Relaxed surfaces of CuV3O9 (C2/c)

Miller indices refer to the conventional cell with roughly a = 13.9 Å, b = 6.9 Å, c = 9.9 Å, beta = 125.8°. A slab's termination, or an adsorbate's site, needn't be the most stable one. Unless it was free, the lattice is the bulk crystal's, which may come from another functional.

A (100) slab with H added as an adsorbate (Cu4HO36V12, net moment 1 μB), relaxed in r2SCAN with the first 15 atoms held:
53
Lattice="6.9001 0 0 0 9.8263 0 0 0 25.7013" pbc="T T F"
O 4.494 1.214 5.995
O 2.695 5.89 6.244
Cu 2.574 7.618 6.862
O 3.65 8.952 6.937
O 3.205 3.464 7.181
V 4.743 0.701 7.465
V 2.414 4.789 7.52
O 6.097 9.348 7.618
O 0.67 4.304 7.759
O 1.012 7.286 7.802
O 5.765 2.104 8.146
O 3.463 0.895 8.749
V 6.78 8.152 8.693
V 6.827 3.216 8.887
O 3.142 5.494 9.004
O 5.504 7.106 9.315
O 1.204 2.343 9.659
O 0.637 8.963 9.916
O 6.072 4.159 10.026
V 2.786 1.668 10.145
V 4.027 6.499 10.123
O 3.088 7.809 10.498
O 3.751 2.911 10.646
O 2.572 0.565 11.38
O 4.322 5.611 11.502
Cu 1.668 8.65 11.528
Cu 5.13 3.814 11.683
O 0.785 6.872 11.755
O 6.067 2.12 11.89
O 0.283 9.519 12.529
O 6.513 4.675 12.776
V 6.257 0.951 13.073
V 0.536 5.991 13.137
O 2.591 8.285 13.169
O 4.043 3.5 13.256
O 4.673 0.256 13.469
O 2.027 5.39 13.888
O 6.552 6.981 14.35
V 3.355 9.291 14.257
O 6.891 1.576 14.543
V 3.318 4.332 14.489
O 2.344 0.591 14.889
O 4.467 5.245 15.336
O 4.093 8.221 15.501
O 2.662 3.157 15.567
V 5.72 7.63 15.748
V 1.222 2.054 15.852
O 6.581 8.844 16.245
O 0.122 3.34 16.341
Cu 5.941 4.69 16.317
O 1.383 1.273 17.211
O 5.859 6.428 17.175
H 6.496 6.649 17.863

A (100) slab with H added as an adsorbate (Cu4HO36V12, net moment 3 μB), relaxed in r2SCAN with the first 15 atoms held:
53
Lattice="6.9001 0 0 0 9.8263 0 0 0 25.7013" pbc="T T F"
O 4.494 1.214 5.995
O 2.695 5.89 6.244
Cu 2.574 7.618 6.862
O 3.65 8.952 6.937
O 3.205 3.464 7.181
V 4.743 0.701 7.465
V 2.414 4.789 7.52
O 6.097 9.348 7.618
O 0.67 4.304 7.759
O 1.012 7.286 7.802
O 5.765 2.104 8.146
O 3.463 0.895 8.749
V 6.78 8.152 8.693
V 6.827 3.216 8.887
O 3.142 5.494 9.004
O 5.512 7.095 9.308
O 1.196 2.338 9.665
O 0.632 8.968 9.92
O 6.062 4.154 10.022
V 2.784 1.67 10.143
V 4.032 6.497 10.119
O 3.113 7.826 10.481
O 3.741 2.921 10.637
O 2.592 0.567 11.38
O 4.316 5.606 11.499
Cu 1.688 8.647 11.514
Cu 5.119 3.808 11.682
O 0.847 6.85 11.669
O 6.033 2.082 11.873
O 0.331 9.549 12.562
O 6.517 4.656 12.73
V 6.269 0.96 13.082
V 0.555 5.983 13.063
O 2.625 8.255 13.16
O 4.016 3.476 13.26
O 4.691 0.236 13.505
O 2.035 5.382 13.855
O 6.593 7.007 14.187
V 3.403 9.212 14.269
O 0.007 1.706 14.512
V 3.274 4.302 14.486
O 2.347 0.542 14.957
O 4.411 5.16 15.363
O 4.105 8.154 15.443
O 2.524 3.152 15.59
V 5.855 7.664 15.683
V 1.336 1.84 15.775
O 6.633 8.984 16.073
Cu 5.955 4.818 16.328
O 6.896 3.285 16.582
O 6.117 6.54 16.935
O 1.296 1.245 17.233
H 6.71 2.878 17.436

A (100) slab with H added as an adsorbate (Cu4HO36V12, net moment 1 μB), relaxed in r2SCAN with the first 15 atoms held:
53
Lattice="6.9001 0 0 0 9.8263 0 0 0 25.7013" pbc="T T F"
O 4.494 1.214 5.995
O 2.695 5.89 6.244
Cu 2.574 7.618 6.862
O 3.65 8.952 6.937
O 3.205 3.464 7.181
V 4.743 0.701 7.465
V 2.414 4.789 7.52
O 6.097 9.348 7.618
O 0.67 4.304 7.759
O 1.012 7.286 7.802
O 5.765 2.104 8.146
O 3.463 0.895 8.749
V 6.78 8.152 8.693
V 6.827 3.216 8.887
O 3.142 5.494 9.004
O 5.499 7.102 9.303
O 1.202 2.344 9.659
O 0.62 8.946 9.936
O 6.069 4.168 10.017
V 2.785 1.67 10.143
V 4.027 6.5 10.12
O 3.087 7.811 10.487
O 3.747 2.92 10.637
O 2.564 0.572 11.377
O 4.329 5.609 11.501
Cu 1.677 8.645 11.552
Cu 5.135 3.813 11.664
O 6.067 2.075 11.821
O 0.827 6.872 11.789
O 0.272 9.516 12.578
O 6.545 4.642 12.75
V 6.252 0.976 13.053
O 2.703 8.292 13.124
V 0.568 5.955 13.152
O 4.078 3.479 13.252
O 4.702 0.415 13.6
O 2.077 5.347 13.9
V 3.397 9.252 14.31
O 6.614 6.895 14.371
O 0.107 1.801 14.453
V 3.316 4.248 14.497
O 2.309 0.406 14.997
O 2.559 3.018 15.51
O 4.429 5.028 15.466
O 4.179 8.175 15.487
V 5.854 7.675 15.797
V 1.038 2.195 15.854
O 6.717 8.962 16.197
O 0.122 3.454 16.467
Cu 5.973 4.912 16.473
H 0.797 0.224 16.988
O 5.945 6.602 17.121
O 1.083 1.145 17.225
